Relaxed structures: P63/mmc Re(0001) on R-3m PtCoO2(0001)

1 cell of Re(0001) on 1 of PtCoO2(0001), with [2-1-10] along [1-210]; the film is strained by +2.3% and +2.3% in the plane and −1.4% along its normal. The learned potential PET-MAD placed the film on the substrate, for up to three pairs of terminations. DFT then relaxed up to 6 Å on each side of the interface, with the rest of the substrate held and the rest of the film rigid, and the same atoms of each slab alone.

The interface (Co2O4Pt2Re6), relaxed in r2SCAN+rVV10:
14
Lattice="2.8154 0 0 -1.4077 2.4382 0 0 0 35.84" pbc="T T F"
O 1.41 0.813 6.506
Co 0.002 1.625 7.376
O -1.406 2.436 8.372
Pt 1.407 2.437 10.343
O 1.407 2.438 12.349
Co 1.407 0.812 13.313
O -0.001 1.625 14.283
Pt -0.004 1.627 16.386
Re 1.404 0.814 18.537
Re -0.01 1.63 20.629
Re 1.407 0.812 22.917
Re 0.002 1.623 25.036
Re 1.411 0.811 27.278
Re 0.002 1.625 29.337

The strained slab of P63/mmc Re(0001) alone (Re6), relaxed in r2SCAN+rVV10:
6
Lattice="2.8154 0 0 -1.4077 2.4382 0 0 0 24" pbc="T T F"
Re 1.418 0.81 6.622
Re 0.015 1.62 8.672
Re 1.401 0.82 10.961
Re 0.003 1.627 13.079
Re 1.411 0.815 15.32
Re 0.003 1.629 17.379
